Relaxed structures from a DFT study of interstitial Cr in GaAlAs2 (P-4m2)

They can include metastable forms and reference structures, such as a clean host or a free molecule. Learned potentials proposed many of the starting structures, and made any amorphous part.

A periodic cell (Al24As48CrGa24, charge +1, atomic moments summing to 3.8 μB), relaxed in r2SCAN:
97
Lattice="8.0284 0 -11.3381 4.0142 12.0426 -5.6691 8.0284 4.0142 11.3381" pbc="T T T"
As 10.032 8.044 -12.754
As 10.034 12.031 -12.753
As 14.051 12.03 -12.746
Ga 12.047 8.039 -11.346
Ga 12.04 12.042 -11.331
As 7.96 2.009 -9.857
As 8.03 6.033 -9.911
As 12.038 6.041 -9.91
As 8.038 10.034 -9.927
As 12.039 10.035 -9.917
As 16.055 14.049 -9.914
Al 10.034 6.02 -8.5
Al 10.038 10.029 -8.504
Al 14.048 10.035 -8.509
Al 10.036 2.008 -8.439
As 6.02 4.027 -7.084
As 10.034 4.027 -7.075
As 6.019 8.015 -7.083
As 10.04 8.026 -7.092
As 14.042 8.031 -7.097
As 6.027 11.975 -7.147
As 10.052 12.044 -7.101
As 14.048 12.043 -7.099
Ga 8.024 4.01 -5.658
Ga 12.043 4.014 -5.657
Ga 8.035 8.02 -5.676
Ga 12.043 8.021 -5.669
Ga 8.078 11.993 -5.668
Ga 12.053 12.036 -5.669
Ga 16.05 12.047 -5.682
Ga 20.026 16.015 -5.674
As 4.024 2.008 -4.262
As 4.024 6.021 -4.259
As 12.043 10.03 -4.252
As 16.044 10.04 -4.261
As 12.056 14.048 -4.258
As 16.057 14.049 -4.254
As 8.028 2.004 -4.245
As 8.027 6.021 -4.25
As 12.042 6.021 -4.242
As 4.017 10.024 -4.244
As 8.025 10.016 -4.239
Al 18.062 10.113 -2.891
Al 6.02 2.007 -2.84
Al 10.035 2.009 -2.834
Al 6.025 6.027 -2.838
Al 10.033 6.022 -2.836
Al 14.05 6.023 -2.839
Al 6.02 10.034 -2.83
Al 10.042 10.028 -2.839
Al 14.046 10.042 -2.84
Al 10.11 14.048 -2.784
Al 14.057 14.05 -2.838
Al 18.058 14.054 -2.842
As 2.012 4.085 -1.479
As 6.036 4.014 -1.432
As 10.032 4.016 -1.427
As 14.033 4.016 -1.433
As 6.024 8.028 -1.424
As 10.028 8.027 -1.425
As 14.031 8.03 -1.431
As 10.03 12.027 -1.417
As 14.044 12.044 -1.426
Cr 1.995 2.01 -0.005
Ga 8.035 4.019 0.002
Ga 12.031 4.012 -0.003
Ga 4.062 4.063 0.002
Ga 8.027 8.027 0
Ga 12.027 8.033 -0.001
Ga 16.011 8.073 -0.005
Ga 8.03 12.041 0.013
Ga 12.038 12.033 -0.005
Ga 16.046 12.043 -0.01
As 8.024 6.022 1.421
As 12.025 6.021 1.412
As 8.027 10.031 1.422
As 12.039 10.034 1.42
As 12.031 14.047 1.407
As 4.078 2.006 1.473
Al 6.024 6.027 2.833
Al 10.025 6.023 2.834
Al 10.032 10.033 2.831
Al 14.042 10.033 2.829
Al 10.033 14.044 2.831
Al 14.047 13.973 2.78
Al 13.97 6.021 2.887
As 10.033 4.014 4.242
As 10.027 8.03 4.245
As 10.03 12.041 4.24
As 6.016 4.026 4.252
Ga 8.03 4.016 5.66
Ga 12.033 4.01 5.662
Ga 8.018 8.034 5.657
Ga 12.032 8.032 5.659
Ga 12.031 12.041 5.659
As 8.016 6.024 7.075
Al 10.035 6.022 8.44

A periodic cell (Al24As48CrGa24, charge +2, atomic moments summing to 3.3 μB), relaxed in r2SCAN:
97
Lattice="8.0284 0 -11.3381 4.0142 12.0426 -5.6691 8.0284 4.0142 11.3381" pbc="T T T"
Al 10.051 10.035 -14.167
As 10.041 8.028 -12.765
As 10.04 12.045 -12.762
As 14.057 12.042 -12.778
Ga 12.044 12.052 -11.357
Ga 8.049 4.008 -11.339
Ga 12.032 8.031 -11.344
As 8.035 2.009 -9.922
As 8.031 6.025 -9.935
As 12.048 6.021 -9.938
As 8.022 10.036 -9.943
As 12.049 10.046 -9.933
As 16.044 14.064 -9.901
Al 10.04 5.987 -8.551
Al 10.033 10.065 -8.556
Al 6.043 2.008 -8.497
Al 10.046 1.99 -8.535
Al 14.05 10.061 -8.529
Al 14.037 14.016 -8.5
As 5.92 8.031 -7.167
As 10.036 8.029 -7.162
As 14.153 8.02 -7.161
As 6.041 4.018 -7.074
As 10.043 4.002 -7.126
As 6.029 12.04 -7.083
As 14.038 12.024 -7.066
As 10.029 12.051 -7.125
Ga 7.891 8.046 -5.84
Ga 12.175 8.01 -5.842
Ga 4.029 4.015 -5.666
Ga 8.07 4.012 -5.694
Ga 12.014 4.001 -5.691
Ga 12 12.047 -5.689
Ga 16.052 12.039 -5.662
Ga 8.055 12.063 -5.696
As 4.012 2.006 -4.261
As 8.039 2.022 -4.259
As 8.084 6.069 -4.255
Cr 10.031 8.029 -4.303
As 4.028 10.047 -4.25
As 8.072 10.018 -4.255
As 11.992 9.99 -4.259
As 4.031 6.027 -4.248
As 12.002 6.045 -4.248
As 16.051 10.034 -4.243
As 12.036 14.034 -4.236
As 16.071 14.04 -4.236
Al 6.02 2.018 -2.867
Al 2.016 2.002 -2.837
Al 2.014 6.019 -2.831
Al 14.053 6.039 -2.819
Al 6.027 6.053 -2.821
Al 6.026 10.02 -2.828
Al 14.048 9.999 -2.821
Al 14.056 14.043 -2.839
Al 10.044 5.896 -2.681
Al 10.032 10.158 -2.682
As 6.037 4.018 -1.451
As 2.011 4.009 -1.431
As 14.049 4.021 -1.428
As 6.02 8.038 -1.411
As 10.032 8.028 -1.391
As 14.058 8.022 -1.401
As 14.041 12.029 -1.442
As 10.041 3.922 -1.338
As 10.034 12.134 -1.344
Ga 0.005 0.008 -0.006
Ga 4.021 4.017 -0.033
Ga 7.995 3.995 0.02
Ga 12.086 4.006 0.04
Ga 7.998 8.027 0.027
Ga 12.069 8.022 0.025
Ga 16.056 12.037 -0.024
Ga 7.991 12.055 0.021
Ga 12.079 12.051 0.027
As 4.03 2.013 1.403
As 8.042 6.01 1.424
As 12.054 6.026 1.44
As 8.038 10.048 1.428
As 12.037 10.036 1.425
As 12.035 14.07 1.419
Al 6.014 2.036 2.83
Al 6.023 5.985 2.799
Al 10.045 6.015 2.843
Al 10.038 10.036 2.848
Al 14.055 9.997 2.806
Al 10.033 14.054 2.835
Al 14.049 14.089 2.8
As 10.029 4.006 4.241
As 10.018 12.049 4.247
As 6.014 4.027 4.262
As 10.055 8.027 4.251
Ga 8.03 4.023 5.661
Ga 12.04 4.016 5.65
Ga 8.077 8.021 5.693
Ga 11.999 12.051 5.688
As 8.02 6.017 7.1

A periodic cell (Al12As24CrGa12, charge +2, atomic moments summing to 3.3 μB), relaxed in r2SCAN:
49
Lattice="-4.0142 -8.0284 -5.6691 4.0142 -8.0284 5.6691 -8.0284 4.0142 5.6691" pbc="T T T"
Al -6.025 -6.01 -2.823
As -1.985 -12.036 -1.38
As -6.015 -8.011 -1.411
As -2.03 -8.014 -1.431
As -6.017 -4.003 -1.43
As -2.023 -4.014 -1.438
Ga -8.025 -8.01 -0.011
Ga -4.017 -8.023 0.006
Ga -8.008 -4.006 0
Ga -4.021 -4.002 -0.014
Ga -4.009 -12.032 0.089
As -0.003 -14.062 1.441
As -4.006 -10.005 1.439
As -0.002 -10.019 1.436
As 0.002 -6.086 1.386
As -8.013 -6.017 1.409
As -4.021 -6.004 1.401
As -8.02 -2 1.405
As -4.023 -2.002 1.401
As -0.013 -1.924 1.376
Al -6.011 -10.03 2.834
Al -2.009 -10.023 2.846
Al -2.048 -6.054 2.827
Al -10.003 -5.983 2.807
Al -6.014 -6.025 2.819
Cr 0.007 -4.005 2.757
Al -10.01 -2.003 2.812
Al -6.023 -1.984 2.81
Al -2.049 -1.947 2.82
As -5.98 -12.043 4.226
As -6.012 -8.022 4.231
As 1.986 -8.035 4.232
As -5.997 -3.999 4.203
As -6.006 0.01 4.235
As -2.002 -8.023 4.256
As -2.02 -3.991 4.288
Ga -8.013 -11.933 5.549
Ga -8.015 -4.113 5.553
Ga -8.026 0 5.578
Ga -7.947 -8.029 5.711
Ga -4.013 -8.032 5.655
Ga 0 -8.017 5.671
Ga -4.079 -4.018 5.717
As -4.001 -6.038 7.084
As 0.009 -6.035 7.104
As -3.99 -1.984 7.077
Al -6 -6.021 8.487
Al -2.004 -6.014 8.492
Al -5.979 -2.037 8.48

A periodic cell (Al12As24CrGa12, atomic moments summing to 3.5 μB), relaxed in r2SCAN:
49
Lattice="-4.0142 -8.0284 -5.6691 4.0142 -8.0284 5.6691 -8.0284 4.0142 5.6691" pbc="T T T"
Al -5.954 -5.996 -2.835
As -2 -12.083 -1.431
As -1.976 -8.068 -1.432
As -5.909 -8.021 -1.377
As -2.026 -4.059 -1.432
As -6.014 -4.035 -1.423
Ga -4.015 -4.145 -0.026
Ga -8.015 -4.04 0.012
Ga -3.907 -8.066 0.076
Ga -0.101 -4.06 0.08
As -4.022 -2.107 1.343
As 0.021 -14.063 1.394
As -4.018 -10.093 1.429
As -0.008 -10.079 1.416
As -4.004 -6.068 1.447
As -0.005 -6.076 1.432
As -8.022 -6.039 1.429
As -8.044 -2.035 1.406
As 0.014 -2.043 1.419
Al -6.023 -10.079 2.842
Al -2.007 -10.086 2.831
Al 1.993 -10.081 2.832
Al -10.025 -6.068 2.836
Al -6.019 -6.058 2.842
Al 2.01 -6.06 2.838
Al -6.048 -2.077 2.833
Al -1.975 -2.075 2.833
Al -10.032 -2.045 2.829
Al -1.999 -6.055 2.853
Cr -3.978 -0.092 2.92
As -6.028 -8.065 4.229
As -2.036 -8.076 4.232
As 2.009 -8.071 4.232
As -2.008 -4.054 4.244
As -6.019 -12.069 4.253
As -6 -4.062 4.257
As -6.123 -0.034 4.3
Ga -0.016 -8.088 5.617
Ga 0.009 -4.001 5.633
Ga -8.023 -8.055 5.661
Ga -4.037 -8.066 5.675
Ga -8.005 -4.066 5.675
Ga -3.99 -4.036 5.692
Ga -4.023 -0.045 5.737
Ga -8.023 3.982 5.674
As -4.04 -6.067 7.084
As -0.005 -6.008 7.064
As -4.016 -2.035 7.105
Al -2.065 -6.031 8.513

A periodic cell (Al12As24CrGa12, atomic moments summing to 3.3 μB), relaxed in r2SCAN:
49
Lattice="-4.0142 -8.0284 -5.6691 4.0142 -8.0284 5.6691 -8.0284 4.0142 5.6691" pbc="T T T"
Al -6.007 -5.978 -2.884
Al -2.01 -10.021 -2.781
As -5.901 -7.987 -1.554
As -2.01 -12.04 -1.405
As -1.992 -8.018 -1.388
As -6.025 -3.995 -1.435
As -2.01 -4.033 -1.414
Ga -4.026 -12.017 0.012
Ga -4.004 -8.015 0.002
Ga -8.01 -3.971 0.01
Ga -4.021 -4.02 -0.012
Ga -0.007 -8.026 0.054
Ga -7.981 -7.811 0.165
As 0.03 -14.034 1.411
As -4.03 -10.014 1.428
As 0.006 -10.044 1.437
As -4.027 -6.008 1.425
As -3.995 -2.021 1.418
As 0.094 -2.03 1.358
As -0.019 -6.012 1.453
As -8.007 -5.874 1.534
As -7.995 -2.015 1.457
Al -1.888 -1.963 2.701
Al -2.012 -10.01 2.834
Al -2.038 -5.987 2.846
Al -10.022 -2.017 2.845
Al -6.014 -10.052 2.872
Al 1.997 -10.046 2.872
Al -5.976 -5.999 2.892
Al 1.959 -6.046 2.892
Al -5.98 -2.005 2.867
As -2.006 -8.005 4.246
As -5.991 -12.053 4.27
As -5.996 -8.028 4.255
As 1.997 -8.047 4.286
As -6.018 -4.006 4.314
As -2.036 -3.969 4.261
As -5.979 -0.001 4.274
Cr -3.568 -1.861 4.722
Ga -8.004 -0.037 5.647
Ga -8.011 -12.025 5.669
Ga -3.99 -8.076 5.683
Ga -8.006 -8.023 5.669
Ga -0.008 -8.031 5.691
Ga -4.093 -4.157 5.852
As -0.005 -6.008 7.084
As -3.998 -6.136 7.166
As -4.056 -2.12 7.242
Al -1.967 -6.037 8.54

A periodic cell (Al12As24CrGa12, atomic moments summing to 3.4 μB), relaxed in r2SCAN:
49
Lattice="-4.0142 -8.0284 -5.6691 4.0142 -8.0284 5.6691 -8.0284 4.0142 5.6691" pbc="T T T"
Al -6.041 -6.022 -2.885
As -1.861 -8.041 -1.55
As -6.064 -8.039 -1.534
As -6.029 -4.038 -1.457
As -2.038 -4.027 -1.458
As -2.008 -12.055 -1.442
Ga -3.796 -8.023 -0.151
Ga -8.016 -4.032 -0.021
Ga -4.044 -4.019 -0.031
Ga -0.054 -4.041 -0.023
Ga -0.028 -0.036 0.019
Cr -5.838 -8.171 1.131
As -0.009 -14.058 1.392
As -4.022 -10.135 1.435
As -0.005 -10.06 1.402
As -8.008 -6.055 1.375
As -4.005 -5.978 1.402
As 0.003 -6.028 1.406
As -0.015 -2.055 1.41
As -8.028 -2.012 1.365
As -4.021 -2.016 1.367
Al -2.015 -10.061 2.817
Al -10.023 -6.073 2.781
Al -5.993 -5.982 2.835
Al -2.01 -6.021 2.817
Al -10.028 -1.99 2.772
Al -6.024 -2.05 2.774
Al -2.032 -2.039 2.793
Al -5.996 -10.181 2.897
As -6.015 -8.062 4.181
As -1.996 -8.038 4.196
As 2.019 -8.039 4.209
As -5.999 -4.009 4.247
As -1.997 -4.023 4.216
As -6.114 -0.036 4.168
As -6.052 -12.138 4.283
Ga -4.124 -0.003 5.52
Ga -8.02 -8.045 5.638
Ga -4 -8.036 5.613
Ga 0.008 -8.038 5.632
Ga -0.01 -4.045 5.642
Ga -7.98 -4.027 5.683
Ga -3.975 -4.022 5.654
As -4.027 -6.038 7.048
As -0.014 -6.045 7.045
As -3.982 -1.996 7.064
Al -2.02 -6.044 8.449
Al -6.021 -6.032 8.476
Al -6.005 -2.008 8.483

A periodic cell (Al12As24CrGa12, charge +1, atomic moments summing to 3.9 μB), relaxed in r2SCAN:
49
Lattice="-4.0142 -8.0284 -5.6691 4.0142 -8.0284 5.6691 -8.0284 4.0142 5.6691" pbc="T T T"
Al -6.02 -6.002 -2.838
As -2.098 -8.009 -1.486
As -1.992 -11.948 -1.376
As -6.034 -8.01 -1.433
As -2.01 -4.063 -1.381
As -6.017 -3.997 -1.437
Ga -0.138 -8.007 -0.121
Ga -3.998 -12.017 0.035
Ga -4.054 -8.01 0.012
Ga -8.019 -4.007 -0.013
Ga -4.039 -4.001 0.01
As -0.007 -14.028 1.408
As -4.013 -10.009 1.425
As 0.012 -10.006 1.429
As -8.024 -6.011 1.406
As -4.017 -6.007 1.419
As 0.013 -6.003 1.419
As -8.026 -2.004 1.407
As -4.01 -1.991 1.409
As 0.001 -1.987 1.396
Al -6.012 -10.028 2.846
Al -2.008 -10.011 2.845
Al -10.036 -6.003 2.792
Al -6.023 -6.027 2.822
Al -2.008 -6.033 2.818
Al -10.038 -1.984 2.794
Al -6.018 -1.976 2.812
Al -2 -1.962 2.805
Al 2.026 -10.122 2.916
Al 2.019 -5.89 2.927
As -6.008 -12.032 4.236
As -6.017 -8.017 4.238
As -2.006 -8.01 4.244
As 2.019 -8.007 4.23
As -6.018 -3.999 4.203
As -1.915 -3.994 4.179
As -6.023 0.016 4.229
Ga -3.865 -4.008 5.565
Ga -4.026 0.018 5.649
Ga -8.001 -12.017 5.658
Ga -7.991 -8.003 5.683
Ga -4.014 -8.033 5.655
Ga -0.002 -8.014 5.661
Ga -8.004 0.019 5.666
Cr -6.027 -3.974 6.995
As -4.004 -6.019 7.078
As 0.007 -6.01 7.081
As -4.008 -1.991 7.085
Al -1.992 -6.003 8.5

A periodic cell (Al12As24CrGa12, charge +2, net moment 4 μB), relaxed in HSE06:
49
Lattice="-4.0142 -8.0284 -5.6691 4.0142 -8.0284 5.6691 -8.0284 4.0142 5.6691" pbc="T T T"
Al -2.009 -10.045 -2.83
Al -6.085 -6.049 -2.794
Al -2.006 -6.041 -2.737
As -2.024 -12.064 -1.448
As -6.016 -8.062 -1.43
As -2.001 -8.067 -1.405
As -5.993 -4.023 -1.437
As -2.003 -4.014 -1.404
Ga -0.066 -11.984 -0.008
Ga -4.017 -8.043 -0.012
Ga -0.002 -8.039 0.011
Ga -7.97 -4.106 -0.023
Ga -4.004 -4.033 0.009
Ga -0.002 -4.038 0.011
Ga -0.059 -0.099 -0.009
As -3.991 -10.056 1.39
As 0.004 -10.036 1.438
As -8.045 -6.07 1.415
As -3.989 -6.048 1.404
As 0.004 -6.039 1.418
As -4.008 -2.025 1.411
As -0.002 -2.047 1.441
As -0.025 -14.066 1.469
As -8.005 -2.031 1.463
Al -6.021 -10.056 2.703
Al -6.01 -5.959 2.737
Al -2.012 -10.051 2.825
Al 2.008 -10.063 2.841
Al -1.996 -6.033 2.826
Al -2.016 -2.032 2.832
Al -5.955 -2.03 2.87
As -6.023 -12.113 4.198
As -6.029 -7.996 4.197
As -1.987 -8.049 4.222
As 1.992 -8.044 4.226
As -2.005 -4.036 4.228
As -6.032 -4.05 4.252
As -6.031 -0.009 4.251
Cr -6.032 -10.052 5.599
Ga -3.956 -7.987 5.642
Ga -4 -4.033 5.636
Ga -0.01 -4.03 5.644
Ga -4.005 -0.029 5.642
Ga 0.001 -8.06 5.662
As -4.029 -6.018 7.084
As 0.017 -6.037 7.054
As -4.041 -2.034 7.06
Al -1.995 -6.124 8.408
Al -6.026 -2.026 8.491

A periodic cell (Al12As24CrGa12, charge +1, net moment 5 μB), relaxed in HSE06:
49
Lattice="-4.0142 -8.0284 -5.6691 4.0142 -8.0284 5.6691 -8.0284 4.0142 5.6691" pbc="T T T"
Al -6.102 -6.047 -2.788
Al -2.006 -6.041 -2.782
As -2.019 -12.064 -1.447
As -6.025 -8.061 -1.424
As -2.001 -8.058 -1.421
As -6.007 -4.024 -1.434
As -2.002 -4.021 -1.424
Ga -0.043 -12.021 -0.008
Ga -4.013 -8.045 -0.011
Ga 0 -8.041 0.003
Ga -7.993 -4.069 -0.012
Ga -4.003 -4.035 -0.005
Ga -0.001 -4.039 0.002
Ga -0.041 -0.063 -0.003
As -4 -10.056 1.393
As 0.004 -10.045 1.422
As -8.037 -6.052 1.408
As -3.999 -6.041 1.403
As 0.003 -6.039 1.416
As -3.998 -2.027 1.404
As 0.007 -2.04 1.425
As -0.072 -14.069 1.476
As -7.963 -2.027 1.466
Al -6.018 -10.055 2.757
Al -2.01 -10.056 2.818
Al -10.031 -6.035 2.831
Al -6.014 -5.964 2.769
Al -2.001 -6.037 2.825
Al -2.003 -2.028 2.827
Al -5.943 -2.026 2.876
As -6.023 -12.126 4.169
As -1.993 -8.052 4.219
As -6.025 -7.983 4.165
As 2 -8.048 4.224
As -2.005 -4.035 4.228
As -6.023 -4.034 4.251
As -6.021 -0.019 4.252
Ga -3.975 -8.017 5.646
Ga -4.002 -4.035 5.65
Ga -0.004 -4.031 5.649
Cr -6.039 -10.052 5.655
Ga 0.003 -8.057 5.655
Ga -4.011 -0.03 5.663
As -4.029 -6.036 7.07
As -0.005 -6.045 7.059
As -4.027 -2.036 7.069
Al -2.013 -6.115 8.438
Al -6.02 -6.044 8.498
Al -6.02 -2.028 8.491

A periodic cell (Al12As24CrGa12, net moment 4 μB), relaxed in HSE06:
49
Lattice="-4.0142 -8.0284 -5.6691 4.0142 -8.0284 5.6691 -8.0284 4.0142 5.6691" pbc="T T T"
As -4.124 -6.218 -4.066
Al -1.993 -10.06 -2.798
Al -2.035 -6.068 -2.768
Al -6.125 -6.032 -2.758
As -1.937 -12.06 -1.398
As -1.996 -8.061 -1.39
As -6.044 -8.045 -1.387
As -6.015 -3.989 -1.424
As -1.989 -4.021 -1.436
Ga -3.973 -12.054 -0.036
Ga -8.034 -8.04 0.029
Ga -4.018 -8.025 0.015
Ga -0.002 -8.03 0.026
Ga 0.006 -4.058 0.017
Ga -8.023 -4.026 -0.018
Ga -3.985 -4.004 -0.017
Ga -0.057 -0.101 0.067
As -3.974 -10.063 1.381
As 0.007 -10.004 1.442
As -8.055 -6.009 1.411
As -3.997 -5.994 1.401
As 0.026 -6.043 1.444
As -8.034 -1.997 1.429
As -4.015 -2.011 1.42
As 0.017 -2.08 1.453
Al -5.978 -10.011 2.734
Al -2 -10.021 2.826
Al -1.999 -6.021 2.828
Al -6.022 -5.916 2.759
Al -2.007 -2.002 2.84
Al 2.032 -6.029 2.868
Al -6.003 -1.969 2.855
As -5.881 -7.944 4.026
As -6.047 -12.043 4.213
As -1.963 -8.028 4.237
As -6.035 -3.979 4.244
As -1.995 -4.017 4.232
As 2.016 -8.05 4.255
As -6.023 0.032 4.255
Ga -3.97 -7.988 5.614
Ga -4.005 -4.005 5.643
Cr -6.258 -9.855 5.657
Ga -7.951 -8.003 5.734
Ga 0.02 -8.034 5.682
As -4.036 -6.009 7.063
As -0.021 -6.013 7.079
As -4.026 -2.027 7.088
Al -6.02 -6.032 8.502
Al -2.034 -6.033 8.465

A periodic cell (Al12As24CrGa12, charge +4, net moment 2 μB), relaxed in HSE06:
49
Lattice="-4.0142 -8.0284 -5.6691 4.0142 -8.0284 5.6691 -8.0284 4.0142 5.6691" pbc="T T T"
Al -2.018 -10.012 -2.836
Al -6.099 -6.035 -2.759
Al -1.992 -6.026 -2.699
As -2.048 -12.033 -1.455
As -5.993 -8.056 -1.426
As -2.009 -8.053 -1.388
As -5.959 -4 -1.428
As -2.009 -3.998 -1.386
Ga -0.124 -11.924 -0.012
Ga -4.017 -8.022 0.004
Ga -0.014 -8.002 0.019
Ga -7.909 -4.123 0.001
Ga -3.993 -4.037 0.037
Ga -0.008 -4.035 0.018
Ga -0.124 -0.096 0.003
As -0.001 -14.035 1.418
As -3.989 -10.037 1.407
As 0.002 -10.001 1.449
As -8.04 -6.077 1.437
As -3.99 -6.048 1.442
As 0.001 -6.02 1.438
As -8.052 -2.007 1.408
As -4.021 -2.012 1.413
As -0.004 -2.034 1.438
Al -6.018 -10.024 2.704
Al 2 -10.056 2.847
Al -2.014 -10.027 2.832
Al -1.991 -6.007 2.841
Al -6.011 -5.923 2.767
Al -2.019 -2.021 2.83
Al -5.931 -2.014 2.894
As -6.001 -12.071 4.243
As -1.969 -8.025 4.235
As 1.971 -8.022 4.218
As -2.013 -4.009 4.241
As -6.019 -7.997 4.263
As -6.045 -4.023 4.283
As -6.043 0.005 4.27
Cr -6.059 -10.053 5.63
Ga -3.996 -4.002 5.642
Ga -0.023 -3.999 5.644
Ga -3.993 -0.018 5.632
Ga 0.004 -8.039 5.676
Ga -3.9 -7.923 5.666
As -4.024 -5.973 7.121
As 0.036 -5.999 7.061
As -4.037 -2.005 7.073
Al -1.977 -6.121 8.427
Al -6.025 -2 8.49

A periodic cell (Al12As24CrGa12, charge -2, net moment 2 μB), relaxed in HSE06:
49
Lattice="-4.0142 -8.0284 -5.6691 4.0142 -8.0284 5.6691 -8.0284 4.0142 5.6691" pbc="T T T"
As -4.137 -6.021 -3.916
Al -2.018 -10.024 -2.823
Al -6.162 -6.021 -2.71
Al -2.058 -6.003 -2.691
As -1.998 -12.038 -1.435
As -6.06 -8.054 -1.375
As -1.976 -8.045 -1.388
As -6.03 -3.982 -1.394
As -1.952 -3.959 -1.394
Ga -3.995 -12.049 -0.01
Ga 0.021 -8.055 0.048
Ga -4.003 -8.021 0.003
Ga -8.02 -4.024 0.015
Ga -3.98 -3.996 -0.028
Ga 0.028 -3.971 0.056
As 0.026 -10.092 1.392
As -3.98 -10.043 1.382
As -8.055 -6.029 1.413
As -4.003 -5.991 1.387
As 0.022 -6.017 1.422
As -8.093 -1.976 1.438
As -4.031 -2.01 1.415
As 0.008 -1.945 1.412
Al -1.978 -10.057 2.803
Al -5.969 -10.048 2.782
Al -6.019 -5.964 2.78
Al -2.001 -6.025 2.822
Al -6.035 -1.999 2.843
Al -2.005 -1.984 2.82
Al 2.016 -6.036 2.867
As -5.914 -12.11 4.112
As -5.912 -7.969 4.081
As -1.957 -8.052 4.21
As 2.028 -8.066 4.225
As -6.026 -4.007 4.237
As -1.996 -4.006 4.218
As -6.024 -0.004 4.251
Ga -3.969 -8.004 5.607
Ga -8.011 -11.946 5.673
Cr -6.299 -10.029 5.691
Ga -8.012 -8.13 5.674
Ga 0.048 -8.051 5.652
Ga -3.995 -3.998 5.654
Ga -4.03 -0.04 5.721
As -4.019 -6.022 7.037
As -0.017 -6.046 7.052
As -4.021 -2.038 7.112
Al -2.019 -6.075 8.453
Al -6.009 -6.029 8.476

A periodic cell (Al12As24CrGa12, charge -1, net moment 3 μB), relaxed in HSE06:
49
Lattice="-4.0142 -8.0284 -5.6691 4.0142 -8.0284 5.6691 -8.0284 4.0142 5.6691" pbc="T T T"
Al -1.991 -10.064 -2.798
Al -2.039 -6.061 -2.774
Al -6.135 -6.018 -2.763
As -1.944 -12.062 -1.393
As -1.99 -8.057 -1.396
As -6.051 -8.04 -1.397
As -6.017 -3.991 -1.421
As -1.992 -4.017 -1.438
Ga -3.974 -12.056 -0.023
Ga -4.015 -8.027 0.011
Ga 0.013 -8.03 0.034
Ga -7.997 -4.034 0.025
Ga -3.987 -4.003 -0.015
Ga -0.001 -4.046 0.02
Ga -0.009 -0.073 0.075
As -3.984 -10.064 1.378
As 0.004 -10.015 1.437
As -8.056 -6.036 1.409
As -4.001 -5.992 1.39
As 0.02 -6.032 1.444
As -8.037 -1.99 1.426
As -4.02 -2.008 1.412
As 0.017 -2.067 1.451
As -0.12 -14.196 1.595
Al -5.984 -10.034 2.744
Al -2.006 -10.034 2.82
Al -2.008 -6.02 2.827
Al -6.021 -5.91 2.756
Al -2.011 -2.003 2.837
Al 2.029 -6.029 2.868
Al -6.006 -1.985 2.853
As -5.904 -7.947 4.005
As -6.01 -12.05 4.211
As -1.979 -8.033 4.231
As -6.021 -3.985 4.249
As -1.991 -4.017 4.23
As -6.033 0.025 4.244
As 2.036 -8.048 4.262
Ga -4.003 -7.982 5.613
Cr -6.212 -9.859 5.678
Ga -7.955 -8.024 5.739
Ga 0.021 -8.035 5.674
Ga -3.988 -4.005 5.661
Ga -4.031 -0.025 5.701
As -4.041 -6.012 7.055
As -0.034 -6.02 7.074
As -4.03 -2.025 7.087
Al -6.019 -6.028 8.499
Al -2.042 -6.024 8.467

A periodic cell (Al12As24CrGa12, charge +3, net moment 3 μB), relaxed in HSE06:
49
Lattice="-4.0142 -8.0284 -5.6691 4.0142 -8.0284 5.6691 -8.0284 4.0142 5.6691" pbc="T T T"
Cr -4.026 -8.032 -2.867
Al -6.096 -5.939 -2.834
As -2.015 -12.075 -1.414
As -6.039 -8.028 -1.395
As -1.982 -8.033 -1.396
As -6.032 -3.993 -1.395
As -2.043 -3.983 -1.407
Ga -8.04 -3.996 0.006
Ga -4.036 -4.026 0.017
Ga -4.015 -8.034 0.102
As -0.003 -14.006 1.426
As -4.009 -10.06 1.436
As -7.988 -6.008 1.411
As -4.002 -6.011 1.442
As -0.002 -6.031 1.439
As -8.012 -2 1.417
As -4.028 -1.998 1.402
As 0.01 -2.049 1.414
As -0.009 -10.041 1.453
Al -6.023 -10.03 2.826
Al -9.967 -6.098 2.819
Al -6.003 -6.035 2.845
Al -2.076 -2.086 2.83
Al -6.017 -2.018 2.824
Al -9.973 -1.937 2.831
Al -2.02 -10.026 2.853
Al -2.007 -6.038 2.85
As -6.003 -12.039 4.234
As -5.989 -8.044 4.249
As 1.986 -8.029 4.238
As -5.993 -4.018 4.228
As -6.027 0.014 4.214
As -2.006 -8.031 4.254
As -2.002 -4.038 4.258
Ga -8.011 -7.902 5.573
Ga -8.038 -0.132 5.574
Ga -3.994 -8.017 5.676
Ga -0.01 -8.024 5.663
Ga -7.914 -4.027 5.701
Ga -4.007 -4.032 5.667
Ga -0.007 -4.008 5.671
Ga -4.125 -0.008 5.725
As -4.015 -6.021 7.084
As -0.016 -6.023 7.073
As -3.999 -2.026 7.076
Al -6 -6.012 8.488
Al -2.019 -6.003 8.479
Al -5.998 -2.017 8.486
Ga -4.014 -4.01 11.224

A periodic cell (Al12As24CrGa12, charge +4, net moment 4 μB), relaxed in HSE06:
49
Lattice="-4.0142 -8.0284 -5.6691 4.0142 -8.0284 5.6691 -8.0284 4.0142 5.6691" pbc="T T T"
Al -6.111 -6.005 -2.816
Al -2.009 -6.003 -2.743
As -2.029 -12.019 -1.439
As -6.004 -8.02 -1.439
As -1.996 -8.027 -1.396
As -5.971 -3.987 -1.439
As -1.993 -3.982 -1.395
Ga -0.083 -11.907 -0.015
Ga -4.014 -8.007 -0.029
Ga 0.001 -7.993 0.001
Ga -7.951 -4.095 -0.048
Ga -3.992 -4.008 -0.003
Ga -0.081 -0.078 -0.006
As -0.017 -14.024 1.448
As -3.997 -10.012 1.4
As -8.04 -6.04 1.416
As -3.995 -6.018 1.422
As 0.006 -5.999 1.434
As -8 -1.991 1.438
As -4.005 -1.992 1.406
As 0.006 -2.022 1.445
As -0.001 -9.983 1.458
Al -6.026 -10.009 2.708
Al -6.017 -5.911 2.747
Al -2.02 -10.003 2.82
Al 2.003 -10.021 2.841
Al -10.032 -5.99 2.823
Al -1.995 -5.992 2.817
Al -2.013 -1.997 2.81
Al -5.942 -2 2.857
As -6.018 -12.059 4.223
As -6.027 -7.964 4.232
As -1.987 -8.002 4.234
As 1.988 -8 4.236
As -2.011 -3.99 4.237
As -6.035 -4.003 4.266
As -6.028 0.015 4.252
Cr -6.038 -10.014 5.646
Ga -3.938 -7.919 5.65
Ga -4.002 -3.984 5.627
Ga -0.016 -3.978 5.629
Ga -3.998 0.004 5.617
Ga -0.001 -8.013 5.655
Ga -8.019 0.002 5.664
As -4.041 -5.962 7.099
As -0.007 -5.984 7.06
As -4.036 -1.987 7.064
Al -2.015 -6.09 8.42
Al -6.016 -1.983 8.481
